Relaxed structures from a DFT study of these cases:
- a 2-atom Ag cluster on Si(111), with one H on each top Si atom
- a single Ag adatom on Si(111), with one H on each top Si atom
- a 3-atom Ag cluster on Si(111), with one H on each top Si atom
- a 4-atom Ag cluster on Si(111), with one H on each top Si atom
- a 5-atom Ag cluster on Si(111), with one H on each top Si atom
- a 6-atom Ag cluster on Si(111), with one H on each top Si atom

They can include metastable forms and reference structures, such as a clean host or a free molecule. Learned potentials proposed many of the starting structures, and made any amorphous part.

A slab (Ag4H18Si54), relaxed in r2SCAN+rVV10 with the first 27 atoms held:
76
Lattice="11.531 0 0 -5.7655 9.9861 0 0 0 28.5" pbc="T T F"
H 1.922 1.11 2
H 5.766 1.11 2
H 9.609 1.11 2
H 0 4.438 2
H 3.844 4.438 2
H 7.687 4.438 2
H -1.922 7.767 2
H 1.922 7.767 2
H 5.766 7.767 2
Si 1.922 1.11 3.496
Si 5.766 1.11 3.496
Si 9.609 1.11 3.496
Si 0 4.438 3.496
Si 3.844 4.438 3.496
Si 7.687 4.438 3.496
Si -1.922 7.767 3.496
Si 1.922 7.767 3.496
Si 5.766 7.767 3.496
Si 0 0 4.28
Si 3.844 0 4.28
Si 7.687 0 4.28
Si -1.922 3.329 4.28
Si 1.922 3.329 4.28
Si 5.766 3.329 4.28
Si -3.844 6.657 4.28
Si 0 6.657 4.28
Si 3.844 6.657 4.28
Si -0.001 0 6.628
Si 7.694 -0.001 6.625
Si -1.918 3.332 6.628
Si 1.918 3.333 6.627
Si 5.766 3.333 6.629
Si 0.004 6.651 6.628
Si 3.841 6.657 6.63
Si 7.686 6.656 6.63
Si -1.924 9.983 6.625
Si 0.001 2.218 7.417
Si 3.841 2.217 7.397
Si 7.69 2.221 7.405
Si 1.923 5.547 7.429
Si -1.921 5.551 7.419
Si 5.762 5.551 7.422
Si -3.845 8.876 7.412
Si 0.003 8.875 7.394
Si 3.846 8.875 7.418
Si 3.811 2.233 9.744
Si 0.035 8.843 9.743
Si -0.007 2.223 9.77
Si 7.706 2.232 9.755
Si -1.916 5.55 9.772
Si 1.919 5.574 9.784
Si 5.757 5.55 9.775
Si -3.848 8.871 9.762
Si 3.822 8.861 9.767
Si 5.756 1.121 10.429
Si 1.912 1.102 10.523
Si 9.609 1.094 10.526
Si 0.007 4.443 10.536
Si 3.834 4.44 10.534
Si 7.686 4.447 10.53
Si -1.912 7.777 10.515
Si 5.756 7.772 10.532
Si 1.944 7.764 10.642
H 1.933 1.109 12.02
H 9.59 1.1 12.024
H 5.713 1.202 11.997
H 0.001 4.441 12.033
H 3.845 4.391 12.026
H 7.688 4.428 12.025
H -1.891 7.795 12.015
H 5.762 7.782 12.028
Ag 0.776 9.522 12.466
Ag 2.309 7.45 13.037
H 3.328 6.242 13.934
Ag 1.221 9.102 15.096
Ag 2.867 7.006 15.534

A slab (Ag4H18Si54), relaxed in PBEsol with the first 27 atoms held:
76
Lattice="11.531 0 0 -5.7655 9.9861 0 0 0 28.5" pbc="T T F"
H 1.922 1.11 2
H 5.766 1.11 2
H 9.609 1.11 2
H 0 4.438 2
H 3.844 4.438 2
H 7.687 4.438 2
H -1.922 7.767 2
H 1.922 7.767 2
H 5.766 7.767 2
Si 1.922 1.11 3.496
Si 5.766 1.11 3.496
Si 9.609 1.11 3.496
Si 0 4.438 3.496
Si 3.844 4.438 3.496
Si 7.687 4.438 3.496
Si -1.922 7.767 3.496
Si 1.922 7.767 3.496
Si 5.766 7.767 3.496
Si 0 0 4.28
Si 3.844 0 4.28
Si 7.687 0 4.28
Si -1.922 3.329 4.28
Si 1.922 3.329 4.28
Si 5.766 3.329 4.28
Si -3.844 6.657 4.28
Si 0 6.657 4.28
Si 3.844 6.657 4.28
Si 3.839 0.016 6.635
Si 7.688 0.014 6.63
Si 1.937 3.312 6.635
Si 5.75 3.314 6.649
Si 9.596 3.326 6.614
Si 0.009 6.658 6.597
Si 3.853 6.657 6.628
Si 7.685 6.651 6.617
Si 5.761 9.983 6.622
Si -1.907 5.552 7.35
Si -0.01 2.223 7.378
Si 7.683 2.231 7.445
Si 1.922 5.543 7.373
Si 5.771 5.538 7.421
Si -3.846 8.869 7.389
Si -0.002 8.87 7.365
Si 3.838 8.878 7.409
Si 3.839 2.213 7.52
Si -0.042 2.221 9.715
Si -1.903 5.555 9.674
Si 1.889 5.554 9.709
Si -3.854 8.84 9.731
Si -0.012 8.857 9.693
Si 7.664 2.216 9.819
Si 5.766 5.559 9.778
Si 3.827 8.877 9.757
Si 3.815 2.18 9.954
Si 1.823 1.053 10.523
Si 9.599 1.108 10.525
Si -0.016 4.431 10.483
Si 3.813 4.482 10.499
Si 7.722 4.473 10.494
Si -1.921 7.752 10.482
Si 1.899 7.762 10.488
Si 5.75 7.774 10.521
Si 5.78 1.033 10.573
H 1.436 0.904 12.027
H 9.648 1.118 12.034
H -0.033 4.446 11.99
H 7.991 4.747 12.007
H 3.483 4.859 12.029
H -1.917 7.716 11.989
H 1.873 7.749 11.995
H 5.77 7.78 12.029
H 5.85 0.769 12.067
Ag 4.394 3.522 12.77
Ag 7.104 3.342 12.913
Ag 3.047 1.159 13.006
Ag 5.462 1.582 14.075

A slab (Ag4H18Si54), relaxed in rev-vdW-DF2 with the first 27 atoms held:
76
Lattice="11.531 0 0 -5.7655 9.9861 0 0 0 28.5" pbc="T T F"
H 1.922 1.11 2
H 5.766 1.11 2
H 9.609 1.11 2
H 0 4.438 2
H 3.844 4.438 2
H 7.687 4.438 2
H -1.922 7.767 2
H 1.922 7.767 2
H 5.766 7.767 2
Si 1.922 1.11 3.496
Si 5.766 1.11 3.496
Si 9.609 1.11 3.496
Si 0 4.438 3.496
Si 3.844 4.438 3.496
Si 7.687 4.438 3.496
Si -1.922 7.767 3.496
Si 1.922 7.767 3.496
Si 5.766 7.767 3.496
Si 0 0 4.28
Si 3.844 0 4.28
Si 7.687 0 4.28
Si -1.922 3.329 4.28
Si 1.922 3.329 4.28
Si 5.766 3.329 4.28
Si -3.844 6.657 4.28
Si 0 6.657 4.28
Si 3.844 6.657 4.28
Si 3.842 0.003 6.642
Si 7.688 0.005 6.639
Si 1.923 3.322 6.641
Si 5.76 3.322 6.646
Si 9.603 3.33 6.63
Si 0.006 6.661 6.627
Si 3.849 6.657 6.639
Si 7.689 6.652 6.631
Si 5.763 9.984 6.635
Si -0.009 2.221 7.417
Si 7.686 2.223 7.444
Si 1.924 5.545 7.421
Si 5.77 5.543 7.434
Si -1.911 5.551 7.409
Si -3.845 8.869 7.42
Si 0.001 8.876 7.423
Si 3.841 8.876 7.434
Si 3.84 2.217 7.47
Si -0.023 2.216 9.768
Si 7.68 2.224 9.806
Si 1.904 5.55 9.778
Si -1.905 5.557 9.757
Si 5.783 5.554 9.794
Si -3.849 8.86 9.772
Si -0.003 8.869 9.778
Si 3.839 8.877 9.794
Si 3.823 2.193 9.859
Si 3.844 4.453 10.528
Si 7.719 4.455 10.539
Si 1.867 1.081 10.553
Si 5.772 1.09 10.579
Si 9.6 1.109 10.566
Si -0.006 4.427 10.552
Si -1.924 7.764 10.553
Si 1.917 7.764 10.557
Si 5.762 7.769 10.562
H 1.812 1.043 12.079
H 5.798 1.032 12.084
H 9.622 1.116 12.072
H -0.013 4.432 12.058
H 7.754 4.476 12.078
H 3.7 4.661 12.081
H -1.925 7.749 12.058
H 1.909 7.752 12.063
H 5.774 7.768 12.068
Ag 4.501 3.203 12.88
Ag 7.044 3.648 13.867
Ag 2.925 1.275 13.987
Ag 5.279 2.035 15.097

A slab (Ag5H18Si54, net moment 1 μB), relaxed in r2SCAN+rVV10 with the first 27 atoms held:
77
Lattice="11.531 0 0 -5.7655 9.9861 0 0 0 28.5" pbc="T T F"
H 1.922 1.11 2
H 5.766 1.11 2
H 9.609 1.11 2
H 0 4.438 2
H 3.844 4.438 2
H 7.687 4.438 2
H -1.922 7.767 2
H 1.922 7.767 2
H 5.766 7.767 2
Si 1.922 1.11 3.496
Si 5.766 1.11 3.496
Si 9.609 1.11 3.496
Si 0 4.438 3.496
Si 3.844 4.438 3.496
Si 7.687 4.438 3.496
Si -1.922 7.767 3.496
Si 1.922 7.767 3.496
Si 5.766 7.767 3.496
Si 0 0 4.28
Si 3.844 0 4.28
Si 7.687 0 4.28
Si -1.922 3.329 4.28
Si 1.922 3.329 4.28
Si 5.766 3.329 4.28
Si -3.844 6.657 4.28
Si 0 6.657 4.28
Si 3.844 6.657 4.28
Si -1.922 3.328 6.631
Si 1.924 3.333 6.616
Si 5.77 3.331 6.636
Si -0.003 6.673 6.645
Si 3.84 6.66 6.635
Si 7.688 6.653 6.636
Si -1.912 9.98 6.637
Si 1.906 9.981 6.645
Si 5.763 9.983 6.617
Si 0.006 2.216 7.391
Si 3.837 2.221 7.404
Si 7.689 2.217 7.436
Si -1.919 5.547 7.434
Si 1.913 5.545 7.414
Si 5.759 5.551 7.434
Si -3.849 8.882 7.405
Si 3.841 8.886 7.415
Si -0.01 8.882 7.507
Si 0.008 2.216 9.733
Si 3.822 2.24 9.75
Si 7.693 2.235 9.795
Si -1.932 5.535 9.793
Si 1.91 5.546 9.76
Si 5.75 5.556 9.793
Si -3.872 8.885 9.75
Si 3.839 8.887 9.763
Si -0.004 8.878 9.933
Si 1.917 1.113 10.534
Si 9.628 1.125 10.533
Si -0.004 4.417 10.535
Si 5.744 1.171 10.554
Si 3.822 4.446 10.552
Si 7.668 4.45 10.571
Si 1.958 7.744 10.565
Si -1.986 7.753 10.553
Si 5.748 7.781 10.553
H 1.903 1.121 12.031
H 3.8 4.427 12.049
H 2.164 7.621 12.041
H 5.754 7.809 12.05
H 9.703 1.152 12.053
H 5.605 1.444 12.067
H 0.012 4.346 12.053
H 7.677 4.446 12.067
H -2.287 7.733 12.067
Ag 6.489 0.068 13.054
Ag -0.653 7.659 13.062
Ag 3.305 9.927 13.729
Ag 0.74 5.494 13.773
Ag 1.692 7.909 14.373

A slab (Ag5H18Si54, net moment 1 μB), relaxed in r2SCAN+rVV10 with the first 27 atoms held:
77
Lattice="11.531 0 0 -5.7655 9.9861 0 0 0 28.5" pbc="T T F"
H 1.922 1.11 2
H 5.766 1.11 2
H 9.609 1.11 2
H 0 4.438 2
H 3.844 4.438 2
H 7.687 4.438 2
H -1.922 7.767 2
H 1.922 7.767 2
H 5.766 7.767 2
Si 1.922 1.11 3.496
Si 5.766 1.11 3.496
Si 9.609 1.11 3.496
Si 0 4.438 3.496
Si 3.844 4.438 3.496
Si 7.687 4.438 3.496
Si -1.922 7.767 3.496
Si 1.922 7.767 3.496
Si 5.766 7.767 3.496
Si 0 0 4.28
Si 3.844 0 4.28
Si 7.687 0 4.28
Si -1.922 3.329 4.28
Si 1.922 3.329 4.28
Si 5.766 3.329 4.28
Si -3.844 6.657 4.28
Si 0 6.657 4.28
Si 3.844 6.657 4.28
Si 0.001 0.016 6.629
Si 3.848 0.008 6.63
Si 7.686 0.007 6.63
Si -1.909 3.322 6.642
Si 1.912 3.323 6.643
Si 5.767 3.327 6.628
Si -3.84 6.659 6.604
Si 0.003 6.659 6.629
Si 3.842 6.659 6.606
Si 3.842 2.227 7.431
Si 7.692 2.227 7.429
Si 1.933 5.55 7.401
Si -1.929 5.551 7.39
Si 5.768 5.557 7.363
Si -3.844 8.873 7.38
Si 0.002 8.879 7.418
Si 3.847 8.874 7.381
Si 0.003 2.215 7.494
Si -1.928 5.558 9.727
Si 1.932 5.558 9.744
Si 5.77 5.575 9.693
Si -3.836 8.858 9.715
Si 3.842 8.858 9.717
Si 3.86 2.227 9.791
Si 7.678 2.229 9.788
Si 0.003 8.875 9.771
Si 0.003 2.233 9.908
Si 1.957 1.068 10.523
Si 5.77 1.103 10.55
Si 9.581 1.07 10.523
Si -0.002 4.499 10.523
Si 3.873 4.468 10.494
Si 7.67 4.471 10.49
Si -1.925 7.763 10.514
Si 1.932 7.766 10.519
Si 5.769 7.776 10.492
H 2.088 0.773 12.034
H 9.452 0.791 12.036
H 5.771 1.106 12.045
H 4.027 4.563 12.017
H 7.57 4.562 12.016
H -0.028 4.773 11.996
H -1.958 7.751 12.011
H 1.964 7.763 12.016
H 5.771 7.758 11.988
Ag 1.391 2.215 13.061
Ag 10.156 2.235 13.06
Ag 2.521 4.623 13.301
Ag -2.51 4.621 13.428
Ag 0.027 4.243 14.198

A slab (Ag5H18Si54, net moment 1 μB), relaxed in r2SCAN+rVV10 with the first 27 atoms held:
77
Lattice="11.531 0 0 -5.7655 9.9861 0 0 0 28.5" pbc="T T F"
H 1.922 1.11 2
H 5.766 1.11 2
H 9.609 1.11 2
H 0 4.438 2
H 3.844 4.438 2
H 7.687 4.438 2
H -1.922 7.767 2
H 1.922 7.767 2
H 5.766 7.767 2
Si 1.922 1.11 3.496
Si 5.766 1.11 3.496
Si 9.609 1.11 3.496
Si 0 4.438 3.496
Si 3.844 4.438 3.496
Si 7.687 4.438 3.496
Si -1.922 7.767 3.496
Si 1.922 7.767 3.496
Si 5.766 7.767 3.496
Si 0 0 4.28
Si 3.844 0 4.28
Si 7.687 0 4.28
Si -1.922 3.329 4.28
Si 1.922 3.329 4.28
Si 5.766 3.329 4.28
Si -3.844 6.657 4.28
Si 0 6.657 4.28
Si 3.844 6.657 4.28
Si 3.845 0.013 6.643
Si 1.936 3.321 6.631
Si 5.755 3.322 6.643
Si 9.61 3.325 6.607
Si -3.844 6.658 6.629
Si 0.004 6.659 6.607
Si 3.852 6.656 6.631
Si -5.76 9.979 6.631
Si 1.925 9.984 6.63
Si 0 2.221 7.382
Si 7.695 2.225 7.397
Si -1.912 5.542 7.365
Si 1.92 5.547 7.382
Si 5.772 5.541 7.43
Si -3.834 8.875 7.431
Si -0.001 8.867 7.397
Si 3.847 8.875 7.42
Si 3.841 2.221 7.495
Si -0.016 2.223 9.719
Si 7.702 2.22 9.739
Si -1.896 5.533 9.695
Si 1.911 5.56 9.72
Si 0.007 8.864 9.739
Si 5.781 5.555 9.79
Si -3.842 8.86 9.79
Si 3.844 8.877 9.776
Si 3.857 2.212 9.914
Si 1.872 1.1 10.526
Si 5.821 1.078 10.528
Si 9.613 1.116 10.521
Si 0.01 4.432 10.496
Si 7.728 4.442 10.494
Si 3.828 4.487 10.527
Si -1.905 7.73 10.494
Si 1.919 7.761 10.522
Si 5.762 7.769 10.553
H 6.054 0.945 12.002
H 1.543 1.12 12.037
H 9.622 1.148 12.018
H -0.006 4.441 11.993
H 7.874 4.505 12.02
H 3.648 4.76 12.038
H -1.887 7.567 12.02
H 1.895 7.738 12.019
H 5.768 7.766 12.049
Ag 3.147 1.028 13.048
Ag 4.534 3.419 13.052
Ag -1.106 8.836 13.345
Ag 7.174 3.191 13.359
Ag 5.579 1.213 14.205

A slab (Ag5H18Si54, net moment 1 μB), relaxed in r2SCAN+rVV10 with the first 27 atoms held:
77
Lattice="11.531 0 0 -5.7655 9.9861 0 0 0 28.5" pbc="T T F"
H 1.922 1.11 2
H 5.766 1.11 2
H 9.609 1.11 2
H 0 4.438 2
H 3.844 4.438 2
H 7.687 4.438 2
H -1.922 7.767 2
H 1.922 7.767 2
H 5.766 7.767 2
Si 1.922 1.11 3.496
Si 5.766 1.11 3.496
Si 9.609 1.11 3.496
Si 0 4.438 3.496
Si 3.844 4.438 3.496
Si 7.687 4.438 3.496
Si -1.922 7.767 3.496
Si 1.922 7.767 3.496
Si 5.766 7.767 3.496
Si 0 0 4.28
Si 3.844 0 4.28
Si 7.687 0 4.28
Si -1.922 3.329 4.28
Si 1.922 3.329 4.28
Si 5.766 3.329 4.28
Si -3.844 6.657 4.28
Si 0 6.657 4.28
Si 3.844 6.657 4.28
Si 3.842 0.012 6.633
Si 7.69 0.009 6.632
Si 1.931 3.322 6.629
Si 5.763 3.318 6.649
Si 9.603 3.325 6.625
Si 0 6.654 6.6
Si 3.848 6.655 6.625
Si 7.685 6.653 6.624
Si 5.765 9.984 6.626
Si 0 2.221 7.396
Si -1.913 5.549 7.377
Si 1.915 5.549 7.375
Si 5.767 5.542 7.421
Si -3.842 8.873 7.403
Si 0 8.865 7.367
Si 3.843 8.873 7.408
Si 3.839 2.221 7.476
Si 7.693 2.223 7.456
Si -0.006 2.224 9.742
Si -1.898 5.557 9.713
Si 1.897 5.561 9.71
Si -3.84 8.856 9.75
Si -0.001 8.857 9.693
Si 7.691 2.209 9.839
Si 5.767 5.557 9.778
Si 3.84 8.863 9.756
Si 3.846 2.209 9.874
Si 5.777 1.046 10.536
Si 1.887 1.081 10.518
Si 9.635 1.088 10.526
Si 0.002 4.439 10.505
Si 3.819 4.483 10.509
Si 7.712 4.471 10.505
Si -1.907 7.763 10.5
Si 1.907 7.765 10.501
Si 5.765 7.773 10.53
H 5.815 0.77 12.007
H 1.728 1.004 12.04
H 9.695 1.052 12.042
H 0.004 4.452 12.001
H 7.903 4.739 12.019
H 3.626 4.801 12.014
H -1.894 7.751 11.996
H 1.886 7.755 11.997
H 5.77 7.775 12.027
Ag 7.177 3.242 12.909
Ag 4.418 3.356 12.927
Ag 3.216 1.012 13.387
Ag 8.32 1.016 13.814
Ag 5.713 1.399 14.252

A slab (Ag5H18Si54, net moment 1 μB), relaxed in r2SCAN+rVV10 with the first 27 atoms held:
77
Lattice="11.531 0 0 -5.7655 9.9861 0 0 0 28.5" pbc="T T F"
H 1.922 1.11 2
H 5.766 1.11 2
H 9.609 1.11 2
H 0 4.438 2
H 3.844 4.438 2
H 7.687 4.438 2
H -1.922 7.767 2
H 1.922 7.767 2
H 5.766 7.767 2
Si 1.922 1.11 3.496
Si 5.766 1.11 3.496
Si 9.609 1.11 3.496
Si 0 4.438 3.496
Si 3.844 4.438 3.496
Si 7.687 4.438 3.496
Si -1.922 7.767 3.496
Si 1.922 7.767 3.496
Si 5.766 7.767 3.496
Si 0 0 4.28
Si 3.844 0 4.28
Si 7.687 0 4.28
Si -1.922 3.329 4.28
Si 1.922 3.329 4.28
Si 5.766 3.329 4.28
Si -3.844 6.657 4.28
Si 0 6.657 4.28
Si 3.844 6.657 4.28
Si 1.921 3.326 6.601
Si 5.77 3.327 6.627
Si 9.607 3.325 6.625
Si -0.002 6.67 6.634
Si 3.846 6.665 6.631
Si 7.686 6.655 6.627
Si -1.912 9.979 6.631
Si 1.917 9.976 6.649
Si 5.759 9.984 6.624
Si 0.008 2.221 7.38
Si 3.836 2.22 7.372
Si 7.689 2.214 7.424
Si -1.92 5.544 7.402
Si 1.921 5.537 7.368
Si 5.765 5.545 7.411
Si -3.845 8.879 7.395
Si 3.848 8.881 7.446
Si -0.004 8.877 7.484
Si 0.023 2.229 9.718
Si 3.818 2.233 9.706
Si -1.919 5.526 9.749
Si 1.922 5.529 9.695
Si -3.857 8.882 9.74
Si 7.69 2.23 9.783
Si 5.761 5.539 9.76
Si 3.849 8.866 9.823
Si 0.004 8.866 9.89
Si 1.924 1.11 10.504
Si 9.634 1.136 10.506
Si 5.739 1.159 10.511
Si 0.015 4.437 10.503
Si 3.829 4.435 10.5
Si 7.686 4.446 10.532
Si -1.964 7.737 10.515
Si 1.943 7.705 10.539
Si 5.785 7.751 10.535
H 1.928 1.122 12
H 9.833 1.366 12.024
H 5.527 1.495 12.01
H 0.03 4.436 12
H 3.805 4.42 11.996
H 7.697 4.449 12.029
H 2.011 7.431 12.01
H -2.169 7.65 12.035
H 5.829 7.735 12.039
Ag 6.355 0.053 12.903
Ag 3.347 9.834 12.904
Ag -0.649 7.689 13.284
Ag 4.45 7.836 14.268
Ag 1.796 8.068 14.27

A slab (Ag5H18Si54), relaxed in PBEsol with the first 27 atoms held:
77
Lattice="11.531 0 0 -5.7655 9.9861 0 0 0 28.5" pbc="T T F"
H 1.922 1.11 2
H 5.766 1.11 2
H 9.609 1.11 2
H 0 4.438 2
H 3.844 4.438 2
H 7.687 4.438 2
H -1.922 7.767 2
H 1.922 7.767 2
H 5.766 7.767 2
Si 1.922 1.11 3.496
Si 5.766 1.11 3.496
Si 9.609 1.11 3.496
Si 0 4.438 3.496
Si 3.844 4.438 3.496
Si 7.687 4.438 3.496
Si -1.922 7.767 3.496
Si 1.922 7.767 3.496
Si 5.766 7.767 3.496
Si 0 0 4.28
Si 3.844 0 4.28
Si 7.687 0 4.28
Si -1.922 3.329 4.28
Si 1.922 3.329 4.28
Si 5.766 3.329 4.28
Si -3.844 6.657 4.28
Si 0 6.657 4.28
Si 3.844 6.657 4.28
Si 3.843 0.017 6.643
Si -1.92 3.326 6.599
Si 1.943 3.316 6.628
Si 5.75 3.32 6.643
Si 0.003 6.657 6.599
Si 3.856 6.654 6.629
Si 7.685 6.659 6.628
Si -5.757 9.977 6.629
Si 1.924 9.984 6.628
Si -1.913 5.542 7.347
Si 0.001 2.221 7.36
Si 7.696 2.229 7.379
Si 1.92 5.546 7.36
Si 5.774 5.538 7.432
Si -3.832 8.874 7.432
Si -0.005 8.863 7.379
Si 3.848 8.874 7.408
Si 3.843 2.219 7.515
Si -0.024 2.228 9.69
Si 7.705 2.219 9.719
Si -1.895 5.532 9.674
Si 1.902 5.564 9.69
Si 0.009 8.86 9.719
Si 5.781 5.561 9.795
Si -3.847 8.856 9.796
Si 3.843 8.877 9.758
Si 3.854 2.213 9.949
Si 1.851 1.101 10.516
Si 5.832 1.07 10.511
Si 9.615 1.116 10.497
Si 0.01 4.432 10.472
Si 7.729 4.439 10.491
Si 3.815 4.503 10.516
Si -1.902 7.729 10.491
Si 1.919 7.759 10.497
Si 5.754 7.773 10.548
H 6.161 0.88 11.999
H 1.378 1.155 12.027
H 9.624 1.154 12.006
H -0.004 4.44 11.98
H 8.006 4.583 12.035
H 3.532 4.885 12.027
H -1.889 7.415 12.035
H 1.891 7.732 12.006
H 5.753 7.774 12.055
Ag 3.012 1.095 12.869
Ag 7.047 3.239 12.937
Ag 4.4 3.5 12.871
Ag -1.208 8.916 12.938
Ag 5.477 1.273 13.885

A slab (Ag5H18Si54, net moment 0.9 μB), relaxed in rev-vdW-DF2 with the first 27 atoms held:
77
Lattice="11.531 0 0 -5.7655 9.9861 0 0 0 28.5" pbc="T T F"
H 1.922 1.11 2
H 5.766 1.11 2
H 9.609 1.11 2
H 0 4.438 2
H 3.844 4.438 2
H 7.687 4.438 2
H -1.922 7.767 2
H 1.922 7.767 2
H 5.766 7.767 2
Si 1.922 1.11 3.496
Si 5.766 1.11 3.496
Si 9.609 1.11 3.496
Si 0 4.438 3.496
Si 3.844 4.438 3.496
Si 7.687 4.438 3.496
Si -1.922 7.767 3.496
Si 1.922 7.767 3.496
Si 5.766 7.767 3.496
Si 0 0 4.28
Si 3.844 0 4.28
Si 7.687 0 4.28
Si -1.922 3.329 4.28
Si 1.922 3.329 4.28
Si 5.766 3.329 4.28
Si -3.844 6.657 4.28
Si 0 6.657 4.28
Si 3.844 6.657 4.28
Si 3.846 0.012 6.648
Si -1.922 3.328 6.622
Si 1.935 3.321 6.64
Si 5.757 3.321 6.648
Si -3.842 6.657 6.638
Si 0 6.658 6.622
Si 3.852 6.655 6.639
Si -5.76 9.98 6.639
Si 1.926 9.984 6.635
Si 0 2.221 7.406
Si 7.694 2.221 7.413
Si -1.915 5.544 7.408
Si 1.92 5.548 7.406
Si 5.772 5.541 7.441
Si -3.834 8.875 7.441
Si 0.001 8.871 7.415
Si 3.847 8.874 7.437
Si 3.842 2.22 7.503
Si -0.015 2.223 9.756
Si 7.701 2.222 9.76
Si -1.902 5.536 9.758
Si 1.91 5.56 9.757
Si 5.79 5.552 9.803
Si -3.835 8.854 9.803
Si 0.004 8.866 9.763
Si 3.846 8.875 9.799
Si 3.86 2.211 9.92
Si 1.882 1.094 10.548
Si 0.012 4.431 10.546
Si 7.719 4.434 10.548
Si 3.837 4.482 10.548
Si -1.903 7.741 10.546
Si 5.821 1.081 10.566
Si 9.61 1.113 10.554
Si 1.919 7.766 10.556
Si 5.767 7.766 10.577
H 6.015 0.973 12.054
H 1.605 1.099 12.081
H 9.615 1.139 12.061
H 0.013 4.431 12.053
H 7.767 4.403 12.086
H 3.693 4.721 12.081
H -1.857 7.708 12.085
H 1.897 7.748 12.063
H 5.774 7.762 12.084
Ag 3.186 0.999 13.137
Ag 4.575 3.409 13.14
Ag 7.156 3.333 13.903
Ag -1.194 8.791 13.856
Ag 5.556 1.237 14.443

A slab (Ag5H18Si54, net moment 0.2 μB), relaxed in PBEsol with the first 27 atoms held:
77
Lattice="11.531 0 0 -5.7655 9.9861 0 0 0 28.5" pbc="T T F"
H 1.922 1.11 2
H 5.766 1.11 2
H 9.609 1.11 2
H 0 4.438 2
H 3.844 4.438 2
H 7.687 4.438 2
H -1.922 7.767 2
H 1.922 7.767 2
H 5.766 7.767 2
Si 1.922 1.11 3.496
Si 5.766 1.11 3.496
Si 9.609 1.11 3.496
Si 0 4.438 3.496
Si 3.844 4.438 3.496
Si 7.687 4.438 3.496
Si -1.922 7.767 3.496
Si 1.922 7.767 3.496
Si 5.766 7.767 3.496
Si 0 0 4.28
Si 3.844 0 4.28
Si 7.687 0 4.28
Si -1.922 3.329 4.28
Si 1.922 3.329 4.28
Si 5.766 3.329 4.28
Si -3.844 6.657 4.28
Si 0 6.657 4.28
Si 3.844 6.657 4.28
Si 1.919 3.321 6.597
Si 5.767 3.33 6.622
Si 9.61 3.324 6.619
Si -0.001 6.675 6.631
Si 3.845 6.668 6.628
Si 7.686 6.655 6.624
Si -1.91 9.975 6.631
Si 1.913 9.972 6.647
Si 5.757 9.98 6.625
Si 1.92 5.535 7.346
Si 0.007 2.217 7.375
Si 3.835 2.218 7.362
Si 7.688 2.216 7.395
Si -1.919 5.545 7.388
Si 5.763 5.548 7.402
Si -3.845 8.877 7.395
Si 3.844 8.88 7.444
Si -0.007 8.877 7.492
Si 0.034 2.227 9.714
Si 3.805 2.243 9.694
Si 7.69 2.243 9.742
Si -1.914 5.518 9.731
Si 1.921 5.526 9.666
Si 5.759 5.541 9.747
Si -3.858 8.88 9.743
Si 3.848 8.863 9.825
Si 0.005 8.873 9.91
Si 1.927 1.109 10.5
Si 9.621 1.149 10.478
Si 5.745 1.185 10.479
Si 0.02 4.436 10.484
Si 3.824 4.442 10.48
Si 7.685 4.45 10.508
Si -1.964 7.724 10.509
Si 1.94 7.694 10.53
Si 5.784 7.747 10.534
H 1.935 1.128 12.007
H 9.787 1.416 12.028
H 5.556 1.612 11.999
H 0.033 4.447 11.993
H 3.792 4.43 11.988
H 7.698 4.436 12.017
H 1.998 7.363 12.015
H -2.278 7.576 12.049
H 5.8 7.729 12.057
Ag 3.353 9.788 12.662
Ag 6.354 0.149 12.764
Ag -0.673 7.797 12.971
Ag 1.743 8.12 14.065
Ag 4.391 7.892 14.177

A slab (Ag5H18Si54, net moment 0.5 μB), relaxed in rev-vdW-DF2 with the first 27 atoms held:
77
Lattice="11.531 0 0 -5.7655 9.9861 0 0 0 28.5" pbc="T T F"
H 1.922 1.11 2
H 5.766 1.11 2
H 9.609 1.11 2
H 0 4.438 2
H 3.844 4.438 2
H 7.687 4.438 2
H -1.922 7.767 2
H 1.922 7.767 2
H 5.766 7.767 2
Si 1.922 1.11 3.496
Si 5.766 1.11 3.496
Si 9.609 1.11 3.496
Si 0 4.438 3.496
Si 3.844 4.438 3.496
Si 7.687 4.438 3.496
Si -1.922 7.767 3.496
Si 1.922 7.767 3.496
Si 5.766 7.767 3.496
Si 0 0 4.28
Si 3.844 0 4.28
Si 7.687 0 4.28
Si -1.922 3.329 4.28
Si 1.922 3.329 4.28
Si 5.766 3.329 4.28
Si -3.844 6.657 4.28
Si 0 6.657 4.28
Si 3.844 6.657 4.28
Si 1.92 3.326 6.611
Si 5.768 3.327 6.636
Si 9.608 3.326 6.634
Si -0.002 6.668 6.643
Si 3.845 6.665 6.64
Si 7.686 6.654 6.636
Si -1.914 9.977 6.64
Si 5.76 9.98 6.635
Si 1.919 9.977 6.654
Si 0.008 2.218 7.398
Si 3.834 2.219 7.392
Si 7.689 2.215 7.436
Si -1.921 5.544 7.425
Si 1.921 5.538 7.391
Si 5.764 5.545 7.43
Si -3.845 8.875 7.42
Si -0.001 8.878 7.49
Si 3.844 8.88 7.465
Si 0.024 2.226 9.744
Si 3.806 2.235 9.735
Si 1.919 5.529 9.729
Si 7.689 2.233 9.802
Si -1.918 5.531 9.781
Si 5.76 5.539 9.787
Si -3.857 8.874 9.775
Si 3.842 8.861 9.85
Si 0 8.867 9.895
Si 1.919 1.105 10.541
Si 9.626 1.132 10.534
Si 5.739 1.158 10.526
Si 0.013 4.431 10.538
Si 3.827 4.435 10.534
Si 7.686 4.447 10.566
Si -1.958 7.743 10.561
Si 1.931 7.711 10.582
Si 5.779 7.751 10.574
H 1.923 1.122 12.048
H 5.551 1.486 12.045
H 0.034 4.423 12.045
H 3.804 4.415 12.041
H 9.824 1.38 12.063
H 7.69 4.44 12.073
H 1.983 7.467 12.065
H -2.026 7.69 12.093
H 5.817 7.737 12.082
Ag 0.532 9.959 12.892
Ag 3.331 9.89 13
Ag -0.787 7.803 13.863
Ag 1.792 8.19 14.497
Ag 4.467 8.137 14.698
